Relaxed structures from a DFT study of the ligand transfer F* + AlCl(CH3)2 → Cl* + AlF(CH3)2, which hands Cl to a top Hf atom (originally bonded to 6 F) on amorphous HfF4

They can include metastable forms and reference structures, such as a clean host or a free molecule. Learned potentials proposed many of the starting structures, and made any amorphous part.

A slab (AlC2ClF84H6Hf21), relaxed in r2SCAN+rVV10 with the first 41 atoms held:
115
Lattice="11.8 0 0 0 11.8 0 0 0 27.5" pbc="T T F"
F 5.717 9.584 6
F 1.492 7.548 6.907
F 9.397 2.659 7.144
F 1.214 11.111 7.293
F 5.964 4.958 7.647
F 2.848 3.16 7.697
F 9.274 11.02 7.718
F 5.382 11.571 7.737
F 3.58 6.214 7.822
F 3.494 8.928 7.803
Hf 5.394 9.531 7.841
F 5.854 7.575 8.051
F 11.416 1.073 8.326
F 5.754 2.096 8.572
F 0.294 3.442 8.555
F 7.288 9.639 8.612
F 8.407 6.707 8.658
Hf 2.073 7.484 8.687
Hf 10.201 2.698 8.822
F 10.072 4.825 8.817
F 11.653 7.276 8.796
F 3.118 0.094 8.944
F 1.584 5.478 9.087
Hf 5.205 5.897 9.073
Hf 1.021 11.507 9.11
F 1.482 9.423 9.271
Hf 2.189 3.504 9.42
Hf 8.826 10.73 9.517
Hf 5.036 0.693 9.615
F 9.318 0.978 9.594
F 9.474 8.8 9.646
Hf 9.971 6.732 9.745
F 4.931 10.3 9.732
F 11.016 10.793 9.744
F 8.427 3.249 9.844
F 3.878 7.447 9.807
F 1.375 1.622 9.867
F 7.02 11.754 9.894
F 3.743 4.77 10.005
F 3.712 2.307 10.123
F 6.196 4.356 10.172
F 6.24 6.872 10.55
F 10.856 2.761 10.87
F 1.624 7.329 10.862
F 10.918 5.33 10.994
F 1.735 11.213 11.118
F 6.034 1.945 11.169
F 1.301 3.785 11.301
F 8.691 6.657 11.344
F 11.053 7.761 11.257
F 7.414 8.957 11.432
F 4.177 0.213 11.49
Hf 7.349 3.431 11.546
F 9.031 11.053 11.592
F 8.403 1.665 12.042
F 11.309 0.379 12.103
F 9.148 4.1 12.189
F 6.876 5.221 12.408
Hf 7.025 7.35 12.427
Hf 11.34 3.981 12.484
F 2.262 9.196 12.474
Hf 0.763 7.726 12.662
F 0.678 5.678 12.809
F 11.535 9.533 12.846
Hf 2.892 11.094 12.776
F 5.096 7.066 12.899
F 4.621 10.008 12.856
Hf 9.697 0.487 13.108
F 2.399 1.299 13.068
F 10.514 2.368 13.448
F 4.062 4.422 13.361
F 6.816 3.008 13.509
F 2.551 6.932 13.51
F 4.675 1.59 13.731
F 1.122 3.346 13.749
F 10.817 7.233 13.678
F 8.323 6.912 13.933
F 6.755 8.864 13.869
F 6.488 11.603 13.869
F 9.464 10.461 14.039
F 10.495 4.825 14.127
F 1.33 10.987 14.095
Hf 3.059 2.852 14.345
F 8.358 1.18 14.628
Hf 4.044 6.243 14.721
F 0.943 8.486 14.672
F 3.691 11.106 14.749
F 10.98 0.268 14.756
F 4.336 8.418 14.917
Hf 11.411 10.046 14.92
Hf 5.481 10.079 14.877
Hf 6.367 1.676 14.977
F 5.893 5.83 14.987
F 2.787 4.636 15.327
Hf 9.845 6.447 15.388
F 4.882 2.992 15.553
F 10.183 8.562 15.582
F 8.554 4.822 15.693
F 2.485 1.859 15.825
F 5.659 0.171 16.088
F 11.53 6.097 16.142
F 7.285 2.653 16.428
F 6.344 9.508 16.443
F 3.654 6.645 16.512
F 0.178 10.375 16.673
Al 7.927 4.282 17.33
Cl 8.801 6.959 17.491
H 5.945 5.889 17.642
H 10.405 3.709 17.722
H 5.392 4.226 17.809
C 6.224 4.903 18.014
C 9.468 3.572 18.27
H 9.373 2.5 18.467
H 6.298 4.995 19.103
H 9.6 4.063 19.238

A slab (AlC2ClF84H6Hf21), relaxed in r2SCAN+rVV10 with the first 41 atoms held:
115
Lattice="11.8 0 0 0 11.8 0 0 0 27.5" pbc="T T F"
F 5.717 9.584 6
F 1.492 7.548 6.907
F 9.397 2.659 7.144
F 1.214 11.111 7.293
F 5.964 4.958 7.647
F 2.848 3.16 7.697
F 9.274 11.02 7.718
F 5.382 11.571 7.737
F 3.58 6.214 7.822
F 3.494 8.928 7.803
Hf 5.394 9.531 7.841
F 5.854 7.575 8.051
F 11.416 1.073 8.326
F 5.754 2.096 8.572
F 0.294 3.442 8.555
F 7.288 9.639 8.612
F 8.407 6.707 8.658
Hf 2.073 7.484 8.687
Hf 10.201 2.698 8.822
F 10.072 4.825 8.817
F 11.653 7.276 8.796
F 3.118 0.094 8.944
F 1.584 5.478 9.087
Hf 5.205 5.897 9.073
Hf 1.021 11.507 9.11
F 1.482 9.423 9.271
Hf 2.189 3.504 9.42
Hf 8.826 10.73 9.517
Hf 5.036 0.693 9.615
F 9.318 0.978 9.594
F 9.474 8.8 9.646
Hf 9.971 6.732 9.745
F 4.931 10.3 9.732
F 11.016 10.793 9.744
F 8.427 3.249 9.844
F 3.878 7.447 9.807
F 1.375 1.622 9.867
F 7.02 11.754 9.894
F 3.743 4.77 10.005
F 3.712 2.307 10.123
F 6.196 4.356 10.172
F 6.238 6.874 10.55
F 10.856 2.761 10.871
F 1.624 7.33 10.863
F 10.918 5.33 10.994
F 1.735 11.213 11.118
F 6.034 1.946 11.17
F 1.301 3.783 11.302
F 8.69 6.659 11.342
F 11.052 7.759 11.26
F 7.413 8.96 11.427
F 4.176 0.214 11.492
Hf 7.35 3.431 11.546
F 9.031 11.054 11.592
F 8.404 1.666 12.041
F 11.311 0.377 12.105
F 9.149 4.1 12.19
F 6.877 5.223 12.406
Hf 7.025 7.353 12.422
Hf 11.34 3.981 12.485
F 2.261 9.197 12.475
Hf 0.764 7.726 12.664
F 0.68 5.678 12.808
F 11.534 9.532 12.848
Hf 2.89 11.096 12.776
F 5.098 7.067 12.902
F 4.618 10.007 12.854
Hf 9.697 0.487 13.108
F 2.4 1.301 13.072
F 10.515 2.368 13.449
F 4.063 4.426 13.363
F 6.818 3.01 13.51
F 2.551 6.932 13.514
F 4.675 1.597 13.734
F 10.819 7.231 13.684
F 1.123 3.347 13.752
F 8.322 6.914 13.926
F 6.755 8.869 13.865
F 6.483 11.607 13.866
F 9.464 10.461 14.039
F 10.497 4.826 14.128
F 1.328 10.99 14.095
Hf 3.06 2.856 14.349
F 8.357 1.178 14.626
Hf 4.049 6.243 14.72
F 0.945 8.487 14.674
F 3.691 11.107 14.748
F 10.978 0.269 14.758
F 4.336 8.417 14.919
Hf 11.412 10.046 14.921
Hf 5.48 10.08 14.874
Hf 6.367 1.678 14.977
F 5.895 5.82 14.987
F 2.785 4.64 15.328
Hf 9.834 6.448 15.389
F 4.891 2.999 15.558
F 10.185 8.564 15.583
F 8.552 4.816 15.691
F 2.499 1.858 15.829
F 5.656 0.175 16.087
F 11.507 6.093 16.168
F 7.299 2.642 16.431
F 6.342 9.513 16.442
F 3.679 6.636 16.519
F 0.185 10.371 16.673
Al 7.974 4.24 17.335
H 10.306 3.181 17.441
Cl 8.743 6.983 17.458
H 5.843 5.666 17.6
C 6.301 4.821 18.115
C 9.569 3.526 18.174
H 5.56 4.018 18.155
H 9.337 2.671 18.815
H 10.07 4.264 18.804
H 6.479 5.145 19.145

A slab (AlC2ClF84H6Hf21), relaxed in r2SCAN+rVV10 with the first 41 atoms held:
115
Lattice="11.8 0 0 0 11.8 0 0 0 27.5" pbc="T T F"
F 5.717 9.584 6
F 1.492 7.548 6.907
F 9.397 2.659 7.144
F 1.214 11.111 7.293
F 5.964 4.958 7.647
F 2.848 3.16 7.697
F 9.274 11.02 7.718
F 5.382 11.571 7.737
F 3.58 6.214 7.822
F 3.494 8.928 7.803
Hf 5.394 9.531 7.841
F 5.854 7.575 8.051
F 11.416 1.073 8.326
F 5.754 2.096 8.572
F 0.294 3.442 8.555
F 7.288 9.639 8.612
F 8.407 6.707 8.658
Hf 2.073 7.484 8.687
Hf 10.201 2.698 8.822
F 10.072 4.825 8.817
F 11.653 7.276 8.796
F 3.118 0.094 8.944
F 1.584 5.478 9.087
Hf 5.205 5.897 9.073
Hf 1.021 11.507 9.11
F 1.482 9.423 9.271
Hf 2.189 3.504 9.42
Hf 8.826 10.73 9.517
Hf 5.036 0.693 9.615
F 9.318 0.978 9.594
F 9.474 8.8 9.646
Hf 9.971 6.732 9.745
F 4.931 10.3 9.732
F 11.016 10.793 9.744
F 8.427 3.249 9.844
F 3.878 7.447 9.807
F 1.375 1.622 9.867
F 7.02 11.754 9.894
F 3.743 4.77 10.005
F 3.712 2.307 10.123
F 6.196 4.356 10.172
F 6.247 6.868 10.547
F 10.858 2.762 10.874
F 1.64 7.349 10.854
F 10.903 5.325 10.991
F 1.729 11.205 11.122
F 6.024 1.935 11.162
F 1.295 3.797 11.297
F 11.064 7.757 11.252
F 8.693 6.656 11.351
F 7.411 8.947 11.443
F 4.162 0.226 11.472
Hf 7.337 3.416 11.562
F 9.026 11.061 11.596
F 8.402 1.666 12.027
F 11.291 0.396 12.126
F 9.141 4.094 12.213
F 6.869 5.199 12.427
Hf 7.014 7.334 12.425
Hf 11.348 3.982 12.476
F 2.296 9.216 12.489
Hf 0.787 7.758 12.641
F 0.659 5.709 12.787
F 11.542 9.543 12.825
F 4.666 10.072 12.847
Hf 2.901 11.128 12.783
F 5.086 7.018 12.871
F 2.361 1.334 12.997
Hf 9.675 0.504 13.123
F 4.025 4.404 13.315
F 10.514 2.392 13.458
F 6.742 2.929 13.504
F 2.542 6.925 13.484
F 1.117 3.368 13.742
F 10.814 7.282 13.668
F 4.587 1.391 13.818
F 8.312 6.845 13.939
F 6.742 8.806 13.879
F 9.476 10.46 14.031
F 1.271 11.06 14.035
F 6.593 11.516 13.96
F 10.527 4.9 14.123
Hf 3.068 2.816 14.321
F 8.375 1.256 14.629
Hf 4.021 6.21 14.699
F 0.951 8.515 14.655
F 10.939 0.294 14.791
F 3.561 10.905 14.77
F 4.324 8.351 14.868
Hf 5.443 10.035 14.883
Hf 11.422 10.082 14.902
Hf 6.362 1.597 15.049
F 5.869 5.834 15.024
F 2.787 4.596 15.315
Hf 9.887 6.502 15.335
F 4.887 3.01 15.463
F 10.195 8.594 15.615
F 2.454 1.834 15.793
F 5.473 0.044 16.032
Cl 8.767 4.417 16.232
F 11.477 6.28 16.305
F 6.292 9.398 16.442
F 3.535 6.646 16.464
F 6.999 2.09 16.741
F 0.206 10.391 16.653
F 8.614 7.1 16.847
H 5.693 4.891 17.662
H 5.656 6.636 17.85
Al 8.056 5.783 18.002
C 6.139 5.725 18.209
H 10.434 5.759 18.965
H 5.864 5.607 19.26
C 9.422 5.667 19.366
H 9.373 4.712 19.895
H 9.296 6.448 20.121
